Relaxed structures from a DFT study of O at the coincidence interface of Al(111) with Ti-terminated TiN(111)

They can include metastable forms and reference structures, such as a clean host or a free molecule. Learned potentials proposed many of the starting structures, and made any amorphous part.

A slab (Al77N36OTi48, net moment 6.1 μB), relaxed in r2SCAN with the first 37 atoms held:
162
Lattice="9.8873 2.4465 0 -7.0623 7.3394 0 0 0 34.39" pbc="T T F"
N 0.51 1.651 12.613
N 8.289 2.085 12.632
N -2.309 2.472 12.582
N 5.453 2.889 12.619
N 2.589 3.69 12.619
N -0.232 4.516 12.582
N -3.04 5.293 12.582
N 4.727 5.708 12.613
N -5.85 6.095 12.632
N 1.868 6.548 12.632
N -0.93 7.368 12.613
N -3.735 8.148 12.619
Ti 4.965 1.277 13.782
Ti 2.176 2.038 13.782
Ti -0.648 2.907 13.762
Ti 7.121 3.331 13.797
Ti -3.494 3.637 13.762
Ti 4.229 4.073 13.782
Ti 1.372 4.914 13.797
Ti -1.438 5.737 13.762
Ti -4.186 6.482 13.797
Ti 3.514 6.868 13.76
Ti -6.95 7.361 13.76
Ti 0.68 7.838 13.76
Al 3.79 2.463 16.039
Al 6.525 2.105 16.068
Al -1.913 2.465 16.087
Al 0.879 2.618 16.066
Al -0.423 4.862 16.087
Al 5.38 4.905 16.066
Al -3.244 4.954 16.087
Al 2.732 5.011 16.068
Al -1.952 7.204 16.066
Al -4.95 7.612 16.068
Al 9.144 2.447 16.217
Al 1.126 7.108 16.217
Al 3.923 7.62 16.217
O 5.437 2.871 5.363
Ti 4.981 1.292 6.43
Ti 7.033 3.269 6.432
Ti 4.294 4.057 6.431
Ti 0.002 0.022 6.511
Ti 2.121 2.051 6.521
Ti -0.701 2.858 6.509
Ti -3.503 3.709 6.522
Ti 1.457 4.9 6.511
Ti -1.392 5.751 6.509
Ti -4.2 6.56 6.509
Ti 3.562 6.927 6.511
Ti 0.744 7.75 6.523
N 1.67 0.418 7.65
N -1.148 1.241 7.646
N 6.616 1.65 7.638
N 3.789 2.463 7.64
N 0.96 3.281 7.649
N -1.856 4.097 7.646
N 5.908 4.503 7.638
N -4.689 4.913 7.648
N 3.078 5.321 7.648
N 0.258 6.13 7.647
N -2.568 6.945 7.647
N 2.382 8.172 7.648
Ti 3.325 0.823 8.865
Ti 0.502 1.649 8.868
Ti 8.27 2.067 8.864
Ti -2.32 2.454 8.86
Ti 5.438 2.871 8.853
Ti 2.614 3.698 8.865
Ti -0.212 4.505 8.862
Ti -3.042 5.311 8.866
Ti 4.718 5.721 8.862
Ti -5.863 6.13 8.865
Ti 1.9 6.547 8.87
Ti -0.93 7.355 8.862
N 0.028 0.014 10.135
N 4.968 1.245 10.134
N 2.149 2.053 10.136
N -0.68 2.871 10.126
N 7.088 3.281 10.129
N -3.512 3.679 10.125
N 4.257 4.092 10.134
N 1.431 4.911 10.132
N -1.391 5.73 10.126
N -4.214 6.536 10.132
N 3.55 6.944 10.136
N 0.726 7.773 10.135
Ti -1.146 1.236 11.403
Ti 6.62 1.659 11.395
Ti 3.789 2.462 11.397
Ti 0.969 3.274 11.397
Ti -1.861 4.093 11.385
Ti 5.904 4.5 11.393
Ti -4.692 4.903 11.402
Ti 3.071 5.315 11.401
Ti 0.258 6.142 11.402
Ti -2.565 6.953 11.398
Ti -5.383 7.753 11.4
Ti 2.376 8.171 11.406
Al -0.464 1.649 18.427
Al 5.185 1.634 18.418
Al 2.376 1.673 18.416
Al -1.859 4.095 18.412
Al 0.998 4.096 18.402
Al 3.814 4.091 18.42
Al 6.601 4.071 18.409
Al -0.437 6.525 18.423
Al -3.287 6.564 18.404
Al 5.213 6.56 18.426
Al 2.43 6.535 18.479
Al -6.113 6.591 18.48
Al 0.932 8.953 18.482
Al 0.962 0.855 20.743
Al -0.448 3.287 20.702
Al 2.38 3.286 20.735
Al 5.194 3.285 20.735
Al 8.01 3.288 20.724
Al -4.675 5.742 20.724
Al -1.866 5.732 20.703
Al 0.963 5.72 20.726
Al 3.802 5.726 20.748
Al 6.614 5.73 20.703
Al -3.278 8.187 20.734
Al -0.467 8.17 20.742
Al 2.377 8.179 20.751
Al -1.873 2.485 23.02
Al 0.947 2.49 23.045
Al 6.595 2.477 23.047
Al 9.422 2.494 23.035
Al -3.282 4.93 23.023
Al -0.458 4.922 23.017
Al 2.376 4.927 23.048
Al 5.198 4.932 23.046
Al -4.701 7.388 23.05
Al -1.874 7.366 23.043
Al 0.954 7.361 23.033
Al 3.791 7.381 23.037
Al 3.777 2.483 23.068
Al -0.527 1.676 25.346
Al -1.871 4.116 25.343
Al 0.974 4.115 25.326
Al 6.59 4.104 25.334
Al -0.429 6.502 25.334
Al -6.154 6.633 25.329
Al -3.297 6.583 25.332
Al 2.435 6.566 25.323
Al 0.914 8.949 25.32
Al 5.174 1.622 25.372
Al 2.334 1.709 25.369
Al 3.828 4.126 25.376
Al 5.223 6.629 25.362
Al 0.754 1.373 27.715
Al -2.079 2.451 27.663
Al 5.451 3.066 27.696
Al 2.423 3.586 27.683
Al -0.307 4.754 27.66
Al -3.118 5.14 27.672
Al 4.438 5.613 27.744
Al -0.804 7.686 27.729
Al -3.544 8.097 27.683
Al 8.427 2.141 27.895
Al 1.795 6.61 27.915
Al 4.097 8.387 27.879

A slab (Al77N36OTi48, net moment 6.8 μB), relaxed in r2SCAN with the first 37 atoms held:
162
Lattice="9.8873 2.4465 0 -7.0623 7.3394 0 0 0 34.39" pbc="T T F"
N 0.51 1.651 12.613
N 8.289 2.085 12.632
N -2.309 2.472 12.582
N 5.453 2.889 12.619
N 2.589 3.69 12.619
N -0.232 4.516 12.582
N -3.04 5.293 12.582
N 4.727 5.708 12.613
N -5.85 6.095 12.632
N 1.868 6.548 12.632
N -0.93 7.368 12.613
N -3.735 8.148 12.619
Ti 4.965 1.277 13.782
Ti 2.176 2.038 13.782
Ti -0.648 2.907 13.762
Ti 7.121 3.331 13.797
Ti -3.494 3.637 13.762
Ti 4.229 4.073 13.782
Ti 1.372 4.914 13.797
Ti -1.438 5.737 13.762
Ti -4.186 6.482 13.797
Ti 3.514 6.868 13.76
Ti -6.95 7.361 13.76
Ti 0.68 7.838 13.76
Al 3.79 2.463 16.039
Al 6.525 2.105 16.068
Al -1.913 2.465 16.087
Al 0.879 2.618 16.066
Al -0.423 4.862 16.087
Al 5.38 4.905 16.066
Al -3.244 4.954 16.087
Al 2.732 5.011 16.068
Al -1.952 7.204 16.066
Al -4.95 7.612 16.068
Al 9.144 2.447 16.217
Al 1.126 7.108 16.217
Al 3.923 7.62 16.217
O 0.965 3.278 5.309
Ti 2.086 2.116 6.438
Ti -0.602 2.891 6.439
Ti 1.413 4.83 6.44
Ti 0.021 0.005 6.518
Ti 4.949 1.255 6.502
Ti 7.103 3.289 6.504
Ti -3.488 3.688 6.503
Ti 4.272 4.097 6.516
Ti -1.398 5.737 6.516
Ti -4.225 6.56 6.504
Ti 3.544 6.93 6.505
Ti 0.727 7.745 6.505
N 1.668 0.429 7.643
N -1.144 1.242 7.64
N 6.616 1.65 7.629
N 3.784 2.469 7.644
N -1.852 4.096 7.639
N 5.919 4.504 7.641
N -4.686 4.908 7.627
N 3.078 5.309 7.643
N 0.257 6.127 7.64
N -2.574 6.957 7.64
N 2.374 8.161 7.64
N 0.966 3.279 7.77
Ti -2.314 2.465 8.848
Ti 3.309 0.842 8.852
Ti 0.491 1.624 8.874
Ti 5.453 2.875 8.862
Ti 2.636 3.693 8.876
Ti -0.228 4.522 8.871
Ti -3.05 5.327 8.857
Ti 4.744 5.726 8.86
Ti -5.867 6.115 8.861
Ti 1.901 6.529 8.851
Ti -0.93 7.37 8.859
Ti 1.199 9.381 8.861
N 0.028 0.009 10.135
N 4.966 1.248 10.133
N 2.147 2.051 10.139
N -0.68 2.87 10.129
N 7.094 3.282 10.129
N -3.507 3.685 10.123
N 4.261 4.094 10.136
N 1.432 4.913 10.135
N -1.395 5.733 10.126
N -4.217 6.538 10.129
N 3.549 6.941 10.133
N 0.727 7.767 10.133
Ti -1.149 1.236 11.403
Ti 6.62 1.66 11.402
Ti 3.792 2.459 11.403
Ti 0.968 3.274 11.395
Ti -1.863 4.092 11.386
Ti 5.902 4.5 11.396
Ti -4.692 4.904 11.404
Ti 3.07 5.319 11.402
Ti 0.26 6.144 11.403
Ti -2.564 6.951 11.396
Ti -5.38 7.751 11.401
Ti 2.378 8.173 11.405
Al -0.464 1.648 18.426
Al 5.186 1.634 18.418
Al 2.376 1.672 18.416
Al -1.859 4.095 18.412
Al 0.998 4.096 18.402
Al 3.814 4.091 18.419
Al 6.601 4.071 18.409
Al -0.436 6.525 18.422
Al -3.287 6.564 18.404
Al 5.214 6.559 18.426
Al 2.431 6.534 18.479
Al -6.112 6.59 18.48
Al 0.933 8.953 18.481
Al 0.962 0.854 20.743
Al -0.447 3.287 20.702
Al 2.38 3.286 20.735
Al 5.194 3.285 20.734
Al 8.01 3.288 20.723
Al -4.675 5.742 20.724
Al -1.866 5.732 20.702
Al 0.964 5.72 20.725
Al 3.802 5.726 20.747
Al 6.614 5.729 20.703
Al -3.278 8.187 20.733
Al -0.467 8.17 20.741
Al 2.377 8.178 20.751
Al -1.872 2.485 23.02
Al 0.947 2.489 23.045
Al 6.595 2.477 23.047
Al 9.422 2.495 23.035
Al -3.282 4.93 23.023
Al -0.458 4.921 23.016
Al 2.376 4.927 23.048
Al 5.198 4.933 23.046
Al -4.7 7.388 23.049
Al -1.874 7.367 23.042
Al 0.954 7.362 23.032
Al 3.791 7.381 23.037
Al 3.777 2.484 23.067
Al -0.525 1.677 25.347
Al -1.871 4.116 25.343
Al 0.975 4.114 25.325
Al 6.591 4.105 25.334
Al -0.429 6.501 25.331
Al -6.154 6.634 25.327
Al -3.296 6.584 25.332
Al 2.435 6.567 25.323
Al 0.914 8.949 25.32
Al 5.174 1.622 25.371
Al 2.337 1.709 25.37
Al 3.83 4.128 25.375
Al 5.223 6.63 25.362
Al 0.761 1.372 27.715
Al -2.076 2.45 27.662
Al 5.454 3.065 27.696
Al 2.426 3.587 27.681
Al -0.307 4.754 27.659
Al -3.117 5.14 27.672
Al 4.445 5.611 27.746
Al -0.796 7.688 27.722
Al -3.537 8.097 27.684
Al 8.434 2.14 27.893
Al 1.8 6.606 27.917
Al 4.099 8.384 27.872

A slab (Al77N36OTi48, net moment 7.2 μB), relaxed in r2SCAN with the first 37 atoms held:
162
Lattice="9.8873 2.4465 0 -7.0623 7.3394 0 0 0 34.39" pbc="T T F"
N 0.51 1.651 12.613
N 8.289 2.085 12.632
N -2.309 2.472 12.582
N 5.453 2.889 12.619
N 2.589 3.69 12.619
N -0.232 4.516 12.582
N -3.04 5.293 12.582
N 4.727 5.708 12.613
N -5.85 6.095 12.632
N 1.868 6.548 12.632
N -0.93 7.368 12.613
N -3.735 8.148 12.619
Ti 4.965 1.277 13.782
Ti 2.176 2.038 13.782
Ti -0.648 2.907 13.762
Ti 7.121 3.331 13.797
Ti -3.494 3.637 13.762
Ti 4.229 4.073 13.782
Ti 1.372 4.914 13.797
Ti -1.438 5.737 13.762
Ti -4.186 6.482 13.797
Ti 3.514 6.868 13.76
Ti -6.95 7.361 13.76
Ti 0.68 7.838 13.76
Al 3.79 2.463 16.039
Al 6.525 2.105 16.068
Al -1.913 2.465 16.087
Al 0.879 2.618 16.066
Al -0.423 4.862 16.087
Al 5.38 4.905 16.066
Al -3.244 4.954 16.087
Al 2.732 5.011 16.068
Al -1.952 7.204 16.066
Al -4.95 7.612 16.068
Al 9.144 2.447 16.217
Al 1.126 7.108 16.217
Al 3.923 7.62 16.217
Ti 0.024 0.018 6.502
Ti 4.966 1.243 6.5
Ti 2.143 2.056 6.5
Ti -0.682 2.871 6.501
Ti 7.084 3.28 6.501
Ti -3.509 3.687 6.501
Ti 4.259 4.094 6.5
Ti 1.436 4.91 6.501
Ti -1.39 5.728 6.501
Ti -4.214 6.543 6.501
Ti 3.553 6.948 6.502
Ti 0.728 7.766 6.502
N 1.673 0.423 7.645
N -1.152 1.24 7.643
N 6.616 1.65 7.645
N 3.79 2.463 7.647
N 0.965 3.279 7.644
N -1.86 4.094 7.641
N 5.908 4.502 7.644
N -4.687 4.908 7.643
N 3.081 5.317 7.645
N 0.258 6.135 7.643
N -2.567 6.949 7.644
N 2.377 8.172 7.644
Ti 3.319 0.832 8.864
Ti 0.497 1.647 8.862
Ti 8.266 2.057 8.863
Ti -2.329 2.462 8.861
Ti 5.438 2.871 8.864
Ti 2.612 3.687 8.865
Ti -0.212 4.505 8.861
Ti -3.04 5.316 8.86
Ti 4.729 5.723 8.862
Ti -5.863 6.13 8.863
Ti 1.904 6.543 8.864
Ti -0.919 7.359 8.862
N 0.029 0.014 10.134
N 4.968 1.244 10.135
N 2.145 2.052 10.135
N -0.679 2.871 10.124
N 7.09 3.282 10.13
N -3.511 3.683 10.124
N 4.256 4.093 10.135
N 1.431 4.912 10.131
N -1.392 5.729 10.124
N -4.214 6.536 10.131
N 3.549 6.945 10.134
N 0.729 7.77 10.134
Ti -1.146 1.236 11.402
Ti 6.62 1.66 11.4
Ti 3.79 2.462 11.402
Ti 0.968 3.274 11.397
Ti -1.86 4.094 11.385
Ti 5.904 4.5 11.397
Ti -4.692 4.903 11.402
Ti 3.07 5.315 11.4
Ti 0.258 6.141 11.402
Ti -2.565 6.952 11.397
Ti -5.383 7.752 11.4
Ti 2.377 8.171 11.407
Al -0.459 1.644 18.429
Al 5.188 1.63 18.42
Al 2.377 1.665 18.421
Al -1.859 4.093 18.418
Al 0.992 4.094 18.407
Al 3.811 4.084 18.424
Al 6.605 4.07 18.41
Al -0.441 6.526 18.427
Al -3.288 6.556 18.405
Al 5.21 6.554 18.428
Al 2.422 6.534 18.483
Al -6.111 6.586 18.489
Al 0.931 8.95 18.479
Al -0.447 3.278 20.717
Al 2.372 3.28 20.739
Al 5.19 3.273 20.74
Al 8.005 3.281 20.73
Al -4.68 5.727 20.73
Al -1.873 5.726 20.718
Al 0.957 5.717 20.739
Al 3.79 5.712 20.746
Al 6.606 5.725 20.713
Al -3.285 8.178 20.73
Al 0.957 0.85 20.754
Al -0.471 8.163 20.756
Al 2.365 8.169 20.763
Al -1.872 2.476 23.035
Al 9.415 2.479 23.026
Al 5.19 4.914 23.045
Al -4.695 7.37 23.036
Al 3.777 7.357 23.029
Al 0.956 2.47 23.074
Al 3.772 2.465 23.059
Al 6.584 2.465 23.066
Al -3.289 4.929 23.06
Al -0.47 4.92 23.053
Al 2.359 4.91 23.066
Al -1.876 7.363 23.051
Al 0.945 7.36 23.064
Al -6.12 6.556 25.245
Al -0.474 1.674 25.343
Al 6.603 4.089 25.338
Al 5.194 6.541 25.331
Al 2.364 1.629 25.404
Al 5.161 1.638 25.378
Al -1.898 4.124 25.36
Al 0.947 4.1 25.367
Al 3.772 4.092 25.35
Al -3.312 6.579 25.393
Al -0.465 6.554 25.375
Al 2.373 6.565 25.358
Al 0.957 8.997 25.359
Al 8 3.33 27.644
Al 0.884 0.99 27.664
Al 5.165 3.237 27.658
Al 2.348 3.282 27.679
Al -0.52 3.371 27.685
Al -4.601 5.623 27.656
Al 3.784 5.68 27.653
Al 6.573 5.666 27.679
Al -1.875 5.787 27.681
Al 0.993 5.754 27.707
Al -0.423 8.189 27.686
Al 2.407 8.212 27.717
O -5.933 6.656 28.366

A slab (Al77N36OTi48, net moment 7.2 μB), relaxed in r2SCAN with the first 37 atoms held:
162
Lattice="9.8873 2.4465 0 -7.0623 7.3394 0 0 0 34.39" pbc="T T F"
N 0.51 1.651 12.613
N 8.289 2.085 12.632
N -2.309 2.472 12.582
N 5.453 2.889 12.619
N 2.589 3.69 12.619
N -0.232 4.516 12.582
N -3.04 5.293 12.582
N 4.727 5.708 12.613
N -5.85 6.095 12.632
N 1.868 6.548 12.632
N -0.93 7.368 12.613
N -3.735 8.148 12.619
Ti 4.965 1.277 13.782
Ti 2.176 2.038 13.782
Ti -0.648 2.907 13.762
Ti 7.121 3.331 13.797
Ti -3.494 3.637 13.762
Ti 4.229 4.073 13.782
Ti 1.372 4.914 13.797
Ti -1.438 5.737 13.762
Ti -4.186 6.482 13.797
Ti 3.514 6.868 13.76
Ti -6.95 7.361 13.76
Ti 0.68 7.838 13.76
Al 3.79 2.463 16.039
Al 6.525 2.105 16.068
Al -1.913 2.465 16.087
Al 0.879 2.618 16.066
Al -0.423 4.862 16.087
Al 5.38 4.905 16.066
Al -3.244 4.954 16.087
Al 2.732 5.011 16.068
Al -1.952 7.204 16.066
Al -4.95 7.612 16.068
Al 9.144 2.447 16.217
Al 1.126 7.108 16.217
Al 3.923 7.62 16.217
Ti 0.024 0.018 6.502
Ti 4.966 1.243 6.5
Ti 2.143 2.056 6.5
Ti -0.682 2.872 6.501
Ti 7.084 3.28 6.502
Ti -3.51 3.687 6.501
Ti 4.259 4.094 6.5
Ti 1.436 4.91 6.502
Ti -1.39 5.728 6.501
Ti -4.214 6.543 6.502
Ti 3.553 6.948 6.503
Ti 0.728 7.766 6.503
N 1.672 0.423 7.646
N -1.152 1.24 7.643
N 6.615 1.65 7.645
N 3.789 2.463 7.647
N 0.965 3.279 7.644
N -1.86 4.095 7.642
N 5.908 4.502 7.645
N -4.687 4.908 7.643
N 3.081 5.317 7.646
N 0.258 6.135 7.643
N -2.567 6.949 7.645
N 2.377 8.172 7.644
Ti 3.319 0.832 8.865
Ti 0.497 1.647 8.862
Ti 8.265 2.057 8.864
Ti -2.329 2.462 8.86
Ti 5.438 2.871 8.865
Ti 2.612 3.687 8.865
Ti -0.212 4.505 8.861
Ti -3.04 5.317 8.86
Ti 4.729 5.723 8.863
Ti -5.863 6.13 8.864
Ti 1.904 6.543 8.864
Ti -0.919 7.359 8.863
N 0.029 0.014 10.135
N 4.968 1.244 10.135
N 2.145 2.052 10.135
N -0.679 2.871 10.125
N 7.09 3.282 10.131
N -3.511 3.683 10.125
N 4.256 4.093 10.135
N 1.431 4.912 10.131
N -1.392 5.729 10.125
N -4.214 6.536 10.131
N 3.549 6.945 10.134
N 0.729 7.77 10.134
Ti -1.146 1.236 11.402
Ti 6.62 1.659 11.4
Ti 3.79 2.463 11.402
Ti 0.968 3.274 11.398
Ti -1.86 4.094 11.385
Ti 5.904 4.5 11.397
Ti -4.692 4.904 11.402
Ti 3.07 5.315 11.4
Ti 0.258 6.141 11.403
Ti -2.565 6.953 11.397
Ti -5.383 7.752 11.401
Ti 2.377 8.171 11.406
Al 5.179 1.635 18.418
Al -0.466 1.653 18.441
Al 2.369 1.673 18.421
Al -1.862 4.098 18.418
Al 0.99 4.1 18.409
Al 3.806 4.091 18.421
Al 6.604 4.073 18.413
Al -0.444 6.532 18.428
Al -3.297 6.56 18.405
Al 5.208 6.563 18.43
Al 2.423 6.541 18.486
Al -6.112 6.59 18.491
Al 0.938 8.958 18.485
Al -0.461 3.294 20.725
Al 2.367 3.294 20.742
Al 5.19 3.285 20.728
Al 8.008 3.289 20.743
Al -4.691 5.742 20.742
Al -1.882 5.733 20.714
Al 0.95 5.73 20.733
Al 3.794 5.731 20.749
Al 6.603 5.73 20.704
Al -3.295 8.187 20.743
Al -0.48 8.176 20.75
Al 0.952 0.857 20.768
Al 2.372 8.183 20.774
Al -1.898 2.485 23.027
Al -3.297 4.929 23.044
Al -0.486 4.927 23.049
Al 2.348 4.927 23.047
Al 5.182 4.926 23.039
Al 0.936 7.37 23.046
Al 0.935 2.492 23.056
Al 3.772 2.498 23.052
Al 6.589 2.497 23.059
Al 9.415 2.478 23.063
Al -4.705 7.379 23.077
Al -1.887 7.379 23.055
Al 3.781 7.356 23.065
Al -0.582 1.735 25.34
Al 5.19 1.686 25.349
Al 0.917 4.136 25.346
Al 3.765 4.126 25.347
Al 2.412 1.723 25.353
Al -1.928 4.128 25.368
Al 6.574 4.136 25.369
Al -6.11 6.474 25.378
Al -0.486 6.55 25.351
Al 2.353 6.55 25.35
Al 5.204 6.531 25.384
Al -3.302 6.573 25.366
Al 0.917 8.994 25.352
O 0.9 0.88 26.104
Al -0.497 3.349 27.676
Al 5.217 3.307 27.661
Al 7.944 3.276 27.689
Al 2.344 3.351 27.706
Al -4.695 5.691 27.715
Al -1.917 5.703 27.668
Al 3.786 5.724 27.657
Al 0.981 5.766 27.656
Al -0.51 8.115 27.665
Al -3.267 8.235 27.706
Al 2.31 8.185 27.716
Al 0.955 0.831 27.997

A slab (Al76N36OTi48, net moment 7.3 μB), relaxed in r2SCAN with the first 37 atoms held:
161
Lattice="9.8873 2.4465 0 -7.0623 7.3394 0 0 0 34.39" pbc="T T F"
N 0.51 1.651 12.613
N 8.289 2.085 12.632
N -2.309 2.472 12.582
N 5.453 2.889 12.619
N 2.589 3.69 12.619
N -0.232 4.516 12.582
N -3.04 5.293 12.582
N 4.727 5.708 12.613
N -5.85 6.095 12.632
N 1.868 6.548 12.632
N -0.93 7.368 12.613
N -3.735 8.148 12.619
Ti 4.965 1.277 13.782
Ti 2.176 2.038 13.782
Ti -0.648 2.907 13.762
Ti 7.121 3.331 13.797
Ti -3.494 3.637 13.762
Ti 4.229 4.073 13.782
Ti 1.372 4.914 13.797
Ti -1.438 5.737 13.762
Ti -4.186 6.482 13.797
Ti 3.514 6.868 13.76
Ti -6.95 7.361 13.76
Ti 0.68 7.838 13.76
Al 3.79 2.463 16.039
Al 6.525 2.105 16.068
Al -1.913 2.465 16.087
Al 0.879 2.618 16.066
Al -0.423 4.862 16.087
Al 5.38 4.905 16.066
Al -3.244 4.954 16.087
Al 2.732 5.011 16.068
Al -1.952 7.204 16.066
Al -4.95 7.612 16.068
Al 9.144 2.447 16.217
Al 1.126 7.108 16.217
Al 3.923 7.62 16.217
Ti 0.024 0.018 6.502
Ti 4.966 1.243 6.5
Ti 2.143 2.056 6.5
Ti -0.682 2.871 6.501
Ti 7.084 3.28 6.501
Ti -3.51 3.687 6.501
Ti 4.259 4.094 6.5
Ti 1.436 4.909 6.501
Ti -1.39 5.728 6.501
Ti -4.214 6.543 6.501
Ti 3.554 6.948 6.502
Ti 0.728 7.766 6.502
N 1.673 0.423 7.646
N -1.152 1.24 7.643
N 6.616 1.65 7.645
N 3.79 2.463 7.647
N 0.965 3.279 7.644
N -1.86 4.094 7.641
N 5.908 4.502 7.644
N -4.687 4.908 7.643
N 3.081 5.317 7.645
N 0.258 6.135 7.643
N -2.567 6.949 7.644
N 2.377 8.172 7.644
Ti 3.319 0.832 8.865
Ti 0.497 1.647 8.863
Ti 8.265 2.057 8.863
Ti -2.329 2.462 8.86
Ti 5.438 2.871 8.864
Ti 2.612 3.687 8.865
Ti -0.212 4.505 8.86
Ti -3.04 5.316 8.86
Ti 4.729 5.723 8.862
Ti -5.863 6.13 8.864
Ti 1.904 6.543 8.864
Ti -0.92 7.359 8.862
N 0.029 0.014 10.134
N 4.968 1.244 10.135
N 2.145 2.052 10.135
N -0.679 2.871 10.124
N 7.09 3.282 10.131
N -3.511 3.683 10.125
N 4.256 4.093 10.135
N 1.431 4.912 10.13
N -1.392 5.729 10.124
N -4.214 6.536 10.131
N 3.549 6.945 10.134
N 0.728 7.77 10.134
Ti -1.145 1.236 11.402
Ti 6.62 1.66 11.4
Ti 3.79 2.462 11.402
Ti 0.968 3.275 11.398
Ti -1.86 4.093 11.385
Ti 5.904 4.5 11.397
Ti -4.693 4.904 11.402
Ti 3.07 5.315 11.4
Ti 0.258 6.141 11.402
Ti -2.565 6.952 11.397
Ti -5.383 7.752 11.401
Ti 2.377 8.171 11.406
Al 5.174 1.648 18.419
Al -0.466 1.658 18.43
Al 2.369 1.68 18.423
Al -1.859 4.106 18.416
Al 0.996 4.103 18.4
Al 3.806 4.099 18.427
Al 6.601 4.082 18.421
Al -0.445 6.536 18.42
Al -3.286 6.571 18.41
Al 5.206 6.568 18.432
Al 2.428 6.543 18.48
Al -6.108 6.599 18.48
Al 0.928 8.968 18.479
Al -0.451 3.31 20.721
Al 2.376 3.299 20.744
Al 5.195 3.286 20.744
Al 8.014 3.308 20.74
Al -4.687 5.75 20.736
Al -1.879 5.745 20.715
Al 0.957 5.728 20.727
Al 6.609 5.743 20.711
Al -3.286 8.195 20.742
Al -0.481 8.185 20.735
Al 0.959 0.871 20.754
Al 3.798 5.73 20.761
Al 2.382 8.196 20.756
Al 0.938 7.382 22.938
Al -1.869 2.509 23.05
Al 0.955 2.5 23.067
Al 3.784 2.492 23.078
Al 6.608 2.53 23.053
Al 9.421 2.52 23.055
Al -3.296 4.936 23.06
Al -0.492 4.937 23.073
Al 2.38 4.931 23.072
Al 5.2 4.929 23.056
Al -4.693 7.386 23.069
Al -1.894 7.377 23.06
Al 3.792 7.361 23.071
O 0.931 7.404 24.817
Al -0.455 1.718 25.382
Al 2.363 1.684 25.353
Al 5.185 1.679 25.374
Al -1.909 4.103 25.41
Al 0.941 4.122 25.389
Al 3.811 4.096 25.374
Al 6.602 4.174 25.397
Al 2.471 6.519 25.423
Al 5.234 6.548 25.391
Al -6.106 6.58 25.373
Al -3.323 6.561 25.374
Al 0.938 9.167 25.422
Al -0.581 6.517 25.452
Al 1.019 0.879 27.68
Al -0.498 3.274 27.7
Al 2.325 3.32 27.675
Al 5.204 3.302 27.682
Al 7.993 3.332 27.711
Al -4.698 5.743 27.686
Al -1.87 5.718 27.706
Al 3.823 5.736 27.717
Al 0.999 5.752 27.723
Al -3.249 8.219 27.663
Al 2.365 8.268 27.71
